Relaxed structures: P63/mmc La(0001) on F-43m BP(111)B

3 cells of La(0001) on 4 of BP(111)B, with [01-10] along [10-1]; the film is strained by −1.4% and −1.4% in the plane and +1.9% along its normal. The learned potential PET-MAD placed the film on the substrate, for up to three pairs of terminations. DFT then relaxed up to 6 Å on each side of the interface, with the rest of the substrate held and the rest of the film rigid, and the same atoms of each slab alone.

The interface (B36La12P36), relaxed in r2SCAN+rVV10:
84
Lattice="6.4021 0 0 -3.201 5.5444 0 0 0 48" pbc="T T F"
P 1.602 4.63 6.965
B 4.812 0.741 8.336
B 0.168 3.811 8.338
B 3.041 3.795 8.338
B 1.608 0.942 8.616
P -0.006 1.873 8.822
P 3.224 1.863 8.82
P -1.597 4.618 8.814
P 1.609 4.624 9.335
B -0.007 1.842 10.925
B 3.207 1.867 10.923
B -1.594 4.613 10.91
B 1.591 4.623 11.192
P 3.176 0.03 11.627
P -1.598 2.775 11.585
P 1.596 2.757 11.634
P -3.175 5.539 11.628
B 0 0 13.584
B 3.201 0 13.584
B -1.6 2.772 13.584
B 1.601 2.772 13.584
P 1.601 0.924 14.238
P 4.802 0.924 14.238
P 0 3.696 14.238
P 3.201 3.696 14.238
B 1.601 0.924 16.198
B 4.802 0.924 16.198
B 0 3.696 16.198
B 3.201 3.696 16.198
P 0 1.848 16.851
P 3.201 1.848 16.851
P -1.601 4.62 16.851
P 1.601 4.62 16.851
B 0 1.848 18.812
B 3.201 1.848 18.812
B -1.601 4.62 18.812
B 1.601 4.62 18.812
P 0 0 19.465
P 3.201 0 19.465
P -1.6 2.772 19.465
P 1.601 2.772 19.465
B 0 0 21.425
B 3.201 0 21.425
B -1.601 2.772 21.425
B 1.601 2.772 21.425
P 1.601 0.924 22.079
P 4.802 0.924 22.079
P 0 3.696 22.079
P 3.201 3.696 22.079
B 1.601 0.924 24.039
B 4.802 0.924 24.039
B 0 3.696 24.039
B 3.201 3.696 24.039
P 0 1.848 24.692
P 3.201 1.848 24.692
P -1.601 4.62 24.692
P 1.601 4.62 24.692
B 3.205 1.847 26.544
B 0.003 1.84 26.708
B -1.603 4.624 26.711
B 1.611 4.623 26.71
P 3.205 0.053 27.318
P 1.65 2.743 27.313
P 4.759 2.745 27.315
P 0.003 0.001 27.388
B 3.207 0.753 29.158
B 2.256 2.393 29.151
B 4.161 2.391 29.154
B 0.006 0.014 29.361
P 3.206 3.768 30.224
P 1.55 0.9 30.258
P 4.861 0.895 30.258
La 0.006 3.713 30.748
La 3.193 1.971 32.674
La 3.186 5.483 32.66
La 0.017 2.095 35.036
La 0.029 5.53 35.078
La 3.189 3.782 35.889
La 1.284 0.158 38.569
La 4.485 2.006 38.569
La 1.284 3.854 38.569
La 3.412 0.157 41.376
La 0.211 2.006 41.376
La 3.412 3.854 41.376

The strained slab of P63/mmc La(0001) alone (La12), relaxed in r2SCAN+rVV10:
12
Lattice="6.4021 0 0 -3.201 5.5444 0 0 0 22.4" pbc="T T F"
La 3.319 0.133 6.755
La 0.079 1.955 6.759
La 3.288 3.837 6.765
La 2.341 1.805 9.588
La -0.9 3.669 9.632
La 2.3 5.469 9.632
La 1.037 0.182 12.713
La 4.238 2.03 12.713
La 1.037 3.878 12.713
La 3.166 0.181 15.52
La -0.035 2.03 15.52
La 3.166 3.878 15.52

The interface (B36La12P36), relaxed in r2SCAN+rVV10:
84
Lattice="6.4021 0 0 -3.201 5.5444 0 0 0 46.08" pbc="T T F"
B 0.001 0.061 6.856
B -1.555 2.751 6.855
B 1.553 2.755 6.855
P 1.666 0.895 7.033
P 4.736 0.891 7.035
P -0.001 3.779 7.031
P 3.2 3.703 7.086
B 1.612 0.921 9.074
B 4.798 0.921 9.075
B 0.004 3.706 9.073
B 3.204 3.699 9.127
P 0.004 1.849 9.719
P 3.204 1.844 9.734
P -1.592 4.624 9.733
P 1.598 4.625 9.734
B 0 1.848 11.692
B 3.201 1.848 11.692
B -1.601 4.62 11.692
B 1.601 4.62 11.692
P 0 0 12.345
P 3.201 0 12.345
P -1.601 2.772 12.345
P 1.601 2.772 12.345
B 0 0 14.305
B 3.201 0 14.305
B -1.6 2.772 14.305
B 1.601 2.772 14.305
P 1.601 0.924 14.959
P 4.802 0.924 14.959
P 0 3.696 14.959
P 3.201 3.696 14.959
B 1.601 0.924 16.919
B 4.802 0.924 16.919
B 0 3.696 16.919
B 3.201 3.696 16.919
P 0 1.848 17.572
P 3.201 1.848 17.572
P -1.601 4.62 17.572
P 1.601 4.62 17.572
B 0 1.848 19.532
B 3.201 1.848 19.532
B -1.601 4.62 19.532
B 1.601 4.62 19.532
P 0 0 20.186
P 3.201 0 20.186
P -1.6 2.772 20.186
P 1.601 2.772 20.186
B 0 0 22.146
B 3.201 0 22.146
B -1.601 2.772 22.146
B 1.601 2.772 22.146
P 1.601 0.924 22.8
P 4.802 0.924 22.8
P 0 3.696 22.8
P 3.201 3.696 22.8
B 1.604 0.929 24.754
B 4.815 0.916 24.782
B -0.005 3.698 24.76
B 3.201 3.694 24.752
P 3.206 1.849 25.401
P 0.02 1.862 25.431
P -1.611 4.629 25.4
P 1.598 4.594 25.425
B 3.234 1.841 27.349
B -1.622 4.639 27.347
B 0.02 1.881 27.403
B 1.583 4.58 27.394
P 3.188 0.003 28.007
P 6.348 0.025 28.012
P -1.603 2.802 28.027
P 1.687 2.719 28.168
B 2.235 2.399 30.147
La -1.71 4.784 30.359
La -0.314 1.915 30.471
La 1.356 4.81 30.454
La 2.571 2.402 32.834
La -0.762 4.4 33.94
La 5.785 0.752 33.951
La 1.452 0.485 36.654
La 4.652 2.333 36.654
La 1.452 4.181 36.654
La 3.58 0.484 39.461
La 0.379 2.333 39.461
La 3.58 4.181 39.461
